Relaxed structures: Fm-3m KF(100) on I4mm Pb2ZrTiO6(110) [perovskite (100)]

5 cells of KF(100) on 2 of Pb2ZrTiO6(110), with [031] along [1-10]; the film is strained by −0.7% and −3.7% in the plane and +1.0% along its normal. The learned potential PET-MAD placed the film on the substrate, for up to three pairs of terminations. DFT then relaxed up to 6 Å on each side of the interface, with the rest of the substrate held and the rest of the film rigid, and the same atoms of each slab alone.

The interface (35 F, 35 K, 60 O, 20 Pb, 10 Ti and 10 Zr atoms), relaxed in r2SCAN+rVV10:
170
Lattice="5.5953 5.7694 0 -5.9489 5.7694 0 0 0 50.4" pbc="T T F"
Pb 1.294 1.429 6.693
O -0.969 1.557 6.666
Pb 1.118 7.198 6.693
O -1.146 7.326 6.666
O 1.717 3.702 6.795
Pb -1.679 3.868 6.768
O 1.54 9.471 6.795
Pb -1.856 9.637 6.768
Ti 1.471 4.09 8.619
O -0.027 5.159 8.559
O -2.955 5.53 8.582
O 2.817 5.53 8.582
Ti 1.294 9.859 8.619
O -0.204 10.928 8.559
O -2.34 2.859 8.718
Zr -1.453 6.901 8.66
Zr 4.319 6.901 8.66
O -2.517 8.628 8.718
O 0.627 2.264 8.761
O 0.45 8.033 8.761
O -4.029 3.917 10.628
O 1.743 3.917 10.628
O -1.052 1.108 10.75
Pb -1.587 4.1 10.722
O -1.229 6.878 10.75
Pb -1.764 9.869 10.722
Pb -4.516 7.1 10.777
Pb 1.256 7.1 10.777
Ti -1.277 1.239 12.707
O 0.276 2.449 12.707
O -2.594 2.515 12.707
Zr -4.265 4.136 12.707
Zr 1.508 4.136 12.707
O -2.616 5.418 12.707
O 3.156 5.418 12.707
O -5.667 5.496 12.707
O 0.105 5.496 12.707
Ti -1.454 7.008 12.707
O 0.1 8.218 12.707
O -2.77 8.285 12.707
O -1.081 1.049 14.657
Pb -1.526 4.279 14.716
O -1.258 6.818 14.657
Pb -4.501 7.164 14.716
Pb 1.271 7.164 14.716
Pb -1.703 10.049 14.716
O -4.056 3.934 14.775
O 1.716 3.933 14.775
Zr -1.29 1.251 16.725
O 0.358 2.534 16.725
O -2.692 2.611 16.725
Ti -4.252 4.124 16.725
Ti 1.52 4.124 16.725
O -2.698 5.334 16.725
O 3.074 5.334 16.725
O -5.568 5.4 16.725
O 0.204 5.4 16.725
Zr -1.467 7.021 16.725
O 0.182 8.303 16.725
O -2.869 8.38 16.725
O -4.056 3.934 18.675
O 1.716 3.933 18.675
Pb -1.526 4.279 18.734
Pb -4.501 7.164 18.734
Pb 1.271 7.164 18.734
Pb -1.703 10.049 18.734
O -1.081 1.049 18.793
O -1.258 6.818 18.793
O 0.305 2.457 20.694
O -2.549 2.569 20.735
O -2.623 5.395 20.682
O 3.135 5.484 20.733
Ti -1.458 7.026 20.75
Ti 4.298 7 20.742
O -2.804 8.247 20.723
O 0.06 8.208 20.708
Zr 1.293 9.868 20.705
Zr 1.589 4.124 20.757
O 0.077 5.407 20.843
O -5.622 5.549 20.763
Pb -1.367 4.24 22.481
Pb -4.521 7.053 22.583
O -1.005 1.292 22.73
O -1.439 6.755 22.728
O 1.608 3.799 22.849
O -4.067 4.12 22.778
Pb 1.347 6.951 23.063
Pb -1.61 9.857 23.243
O 2.964 5.516 24.536
Ti 1.346 9.863 24.545
O 0.22 5.415 24.613
Zr -1.288 1.34 24.735
Ti 1.488 4.048 24.722
O 0.104 8.303 24.659
Zr -1.539 6.84 24.762
O 2.78 8.401 24.762
O -2.744 8.451 24.845
O -0.12 11.075 24.807
O -2.926 5.357 25.039
O 0.32 2.639 25.066
F 1.89 4.385 26.728
K 1.465 6.929 26.716
F -1.068 6.562 26.849
F 4.058 7.14 26.936
K -2.618 4.688 27.539
K -2.065 8.717 27.515
K -0.143 11.274 27.461
K 0.31 2.903 27.712
F 0.818 9.099 27.863
F -3.835 6.96 28.049
F 0.56 3.496 30.295
F -2.731 4.587 30.348
F 5.176 5.752 30.252
K -0.587 5.909 30.291
K -1.674 2.242 30.398
K 2.868 4.631 30.392
F -1.812 8.188 30.393
K 0.543 9.21 30.356
K -4.043 6.897 30.473
F 1.705 6.875 30.489
F -1.628 2.317 33.048
K 0.646 3.471 33.048
K -2.853 4.625 33.048
F 2.919 4.625 33.048
F -0.579 5.779 33.048
K 5.193 5.779 33.048
F -4.078 6.933 33.048
K 1.694 6.933 33.048
K -1.804 8.087 33.048
F 0.469 9.241 33.048
K -1.628 2.317 35.712
F 0.646 3.471 35.712
F -2.853 4.625 35.712
K 2.919 4.625 35.712
K -0.579 5.779 35.712
F 5.193 5.779 35.712
K -4.078 6.933 35.712
F 1.694 6.933 35.712
F -1.804 8.087 35.712
K 0.469 9.241 35.712
F -1.628 2.317 38.377
K 0.646 3.471 38.377
K -2.853 4.625 38.377
F 2.919 4.625 38.377
F -0.579 5.779 38.377
K 5.193 5.779 38.377
F -4.078 6.933 38.377
K 1.694 6.933 38.377
K -1.804 8.087 38.377
F 0.469 9.241 38.377
K -1.619 2.325 41.043
K 2.928 4.633 41.043
K -0.571 5.786 41.043
K -4.07 6.94 41.043
K 0.477 9.248 41.043
F 0.652 3.478 41.051
F -2.846 4.632 41.051
F 5.199 5.786 41.051
F 1.701 6.94 41.051
F -1.798 8.094 41.051
F -1.628 2.316 43.688
K 0.646 3.471 43.712
K -2.853 4.625 43.712
F 2.919 4.624 43.688
F -0.58 5.778 43.688
K 5.192 5.778 43.712
F -4.078 6.931 43.688
K 1.694 6.932 43.712
K -1.805 8.086 43.712
F 0.469 9.239 43.688

The strained slab of Fm-3m KF(100) alone (35 F and 35 K atoms), relaxed in r2SCAN+rVV10:
70
Lattice="5.5953 5.7694 0 -5.9489 5.7694 0 0 0 30.24" pbc="T T F"
F -1.622 2.309 7.138
K 0.652 3.463 7.121
K -2.847 4.617 7.121
F 2.925 4.617 7.138
F -0.574 5.771 7.138
K 5.199 5.771 7.121
F -4.072 6.925 7.138
K 1.7 6.925 7.121
K -1.799 8.079 7.121
F 0.475 9.232 7.138
K -1.622 2.31 9.791
F 0.651 3.464 9.786
F -2.847 4.618 9.786
K 2.925 4.617 9.791
K -0.573 5.771 9.791
F 5.198 5.772 9.786
K -4.072 6.925 9.791
F 1.7 6.926 9.786
F -1.799 8.079 9.786
K 0.475 9.233 9.791
F -1.621 2.309 12.455
K 0.652 3.463 12.455
K -2.847 4.617 12.455
F 2.925 4.617 12.455
F -0.573 5.771 12.455
K 5.199 5.771 12.455
F -4.072 6.925 12.455
K 1.7 6.925 12.455
K -1.798 8.079 12.455
F 0.475 9.233 12.455
K -1.621 2.309 15.119
F 0.652 3.463 15.119
F -2.847 4.617 15.119
K 2.925 4.617 15.119
K -0.573 5.771 15.119
F 5.199 5.771 15.119
K -4.072 6.925 15.119
F 1.7 6.925 15.119
F -1.798 8.079 15.119
K 0.475 9.233 15.119
F -1.621 2.309 17.784
K 0.652 3.463 17.784
K -2.847 4.617 17.784
F 2.925 4.617 17.784
F -0.573 5.771 17.784
K 5.199 5.771 17.784
F -4.072 6.925 17.784
K 1.7 6.925 17.784
K -1.798 8.079 17.784
F 0.475 9.233 17.784
K -1.613 2.317 20.45
K 2.934 4.624 20.45
K -0.565 5.778 20.45
K -4.063 6.932 20.45
K 0.484 9.24 20.45
F 0.659 3.47 20.458
F -2.84 4.624 20.458
F 5.206 5.778 20.458
F 1.707 6.932 20.458
F -1.792 8.086 20.458
F -1.622 2.308 23.095
K 0.652 3.463 23.119
K -2.847 4.616 23.119
F 2.925 4.616 23.095
F -0.574 5.77 23.095
K 5.199 5.77 23.119
F -4.072 6.923 23.095
K 1.7 6.924 23.119
K -1.799 8.078 23.119
F 0.475 9.231 23.095

The interface (35 F, 35 K, 60 O, 20 Pb, 10 Ti and 10 Zr atoms), relaxed in r2SCAN+rVV10:
170
Lattice="5.5953 5.7694 0 -5.9489 5.7694 0 0 0 50.4" pbc="T T F"
O 0.216 2.483 6.765
Zr -4.258 4.131 6.848
Zr 1.514 4.131 6.848
O -2.659 5.479 6.773
O 0.097 5.491 6.829
O 3.113 5.479 6.773
O 0.039 8.253 6.765
O -0.08 11.26 6.829
Ti -1.272 1.241 6.948
O -2.594 2.519 6.851
Ti -1.449 7.011 6.948
O -2.771 8.288 6.851
Pb -1.467 4.229 8.616
Pb -4.43 7.129 8.641
Pb 1.342 7.129 8.641
Pb -1.644 9.998 8.616
O -1.112 1.079 8.744
O -1.289 6.848 8.744
O 1.671 3.965 8.796
O 1.494 9.734 8.796
O 0.354 2.541 10.814
Ti 1.515 4.126 10.816
O -2.693 5.32 10.81
O 3.079 5.32 10.81
O -5.551 5.396 10.799
O 0.221 5.396 10.799
Zr -1.466 7.015 10.825
Zr 4.306 7.015 10.825
O 0.177 8.31 10.814
O -2.873 8.36 10.776
O 2.899 8.36 10.776
Ti 1.338 9.896 10.816
O -4.056 3.934 12.741
O 1.716 3.933 12.741
Pb -1.526 4.279 12.8
Pb -4.501 7.164 12.8
Pb 1.271 7.164 12.8
Pb -1.703 10.049 12.8
O -1.081 1.049 12.859
O -1.258 6.818 12.859
Ti -1.277 1.239 14.809
O 0.276 2.449 14.809
O -2.594 2.515 14.809
Zr -4.265 4.136 14.809
Zr 1.508 4.136 14.809
O -2.616 5.418 14.809
O 3.156 5.418 14.809
O -5.667 5.496 14.809
O 0.105 5.496 14.809
Ti -1.454 7.008 14.809
O 0.1 8.218 14.809
O -2.77 8.285 14.809
O -1.081 1.049 16.759
Pb -1.526 4.279 16.818
O -1.258 6.818 16.759
Pb -4.501 7.164 16.818
Pb 1.271 7.164 16.818
Pb -1.703 10.049 16.818
O -4.056 3.934 16.877
O 1.716 3.933 16.877
Zr -1.29 1.251 18.828
O 0.358 2.534 18.828
O -2.692 2.611 18.828
Ti -4.252 4.124 18.828
Ti 1.52 4.124 18.828
O -2.698 5.334 18.828
O 3.074 5.334 18.828
O -5.568 5.4 18.828
O 0.204 5.4 18.828
Zr -1.467 7.021 18.828
O 0.182 8.303 18.828
O -2.869 8.38 18.828
O 1.712 3.967 20.779
Pb -1.613 4.222 20.829
Pb -4.439 7.211 20.808
Pb 1.24 7.195 20.815
O 1.504 9.689 20.798
Pb -1.704 10.07 20.818
O 4.546 6.749 20.881
O -1.207 6.832 20.882
O -2.455 2.639 22.698
O -2.866 8.244 22.71
Ti -1.209 1.282 22.817
O 0.3 2.45 22.795
O -2.701 5.47 22.767
Ti -1.547 6.971 22.815
Zr 1.498 4.152 22.865
O 3.146 5.444 22.864
O 0.125 8.159 22.858
Zr 1.324 9.873 22.95
O 0.068 5.512 23.041
O -0.147 11.195 23.051
O -1.31 1.283 24.775
Pb -1.595 3.576 24.845
Pb 4.216 4.765 24.828
Pb 0.741 7.024 24.803
O -1.533 7.121 24.77
O 1.928 3.838 24.865
Pb -3.873 7.368 24.871
O 1.745 9.381 24.887
F -1.231 3.232 27.525
K 1.116 4.335 27.451
F -3.668 7.76 27.467
K -0.057 0.883 27.603
F 3.364 5.439 27.627
K -2.456 5.506 27.607
F -0.096 6.612 27.687
K 2.118 7.877 27.709
K -1.332 8.856 27.698
F 0.837 10.168 27.879
F -0.015 0.906 30.289
K -1.207 3.207 30.283
F 1.074 4.305 30.255
F -2.433 5.502 30.28
K 3.334 5.467 30.283
K -0.135 6.613 30.313
K -3.68 7.782 30.274
F 2.13 7.798 30.319
F -1.403 8.91 30.317
K 0.867 10.119 30.377
K 0.009 0.866 32.968
F -1.216 3.174 32.968
K 1.057 4.327 32.968
K -2.441 5.481 32.968
F 3.331 5.481 32.968
F -0.168 6.635 32.968
F -3.666 7.789 32.968
K 2.106 7.789 32.968
K -1.393 8.943 32.968
F 0.881 10.097 32.968
F 0.009 0.866 35.632
K -1.216 3.174 35.632
F 1.057 4.327 35.632
F -2.441 5.481 35.632
K 3.331 5.481 35.632
K -0.168 6.635 35.632
K -3.666 7.789 35.632
F 2.106 7.789 35.632
F -1.393 8.943 35.632
K 0.881 10.097 35.632
K 0.009 0.866 38.296
F -1.216 3.174 38.296
K 1.057 4.327 38.296
K -2.441 5.481 38.296
F 3.331 5.481 38.296
F -0.168 6.635 38.296
F -3.666 7.789 38.296
K 2.106 7.789 38.296
K -1.393 8.943 38.296
F 0.881 10.097 38.296
F 0.016 0.873 40.971
K -1.208 3.181 40.963
F 1.064 4.334 40.971
F -2.435 5.488 40.971
K 3.339 5.488 40.963
K -0.159 6.642 40.963
K -3.658 7.796 40.963
F 2.112 7.796 40.971
F -1.386 8.95 40.971
K 0.889 10.104 40.963
K 0.009 0.865 43.632
F -1.216 3.172 43.608
K 1.057 4.327 43.632
K -2.441 5.481 43.632
F 3.331 5.48 43.608
F -0.168 6.634 43.608
F -3.667 7.787 43.608
K 2.106 7.788 43.632
K -1.393 8.942 43.632
F 0.88 10.095 43.608
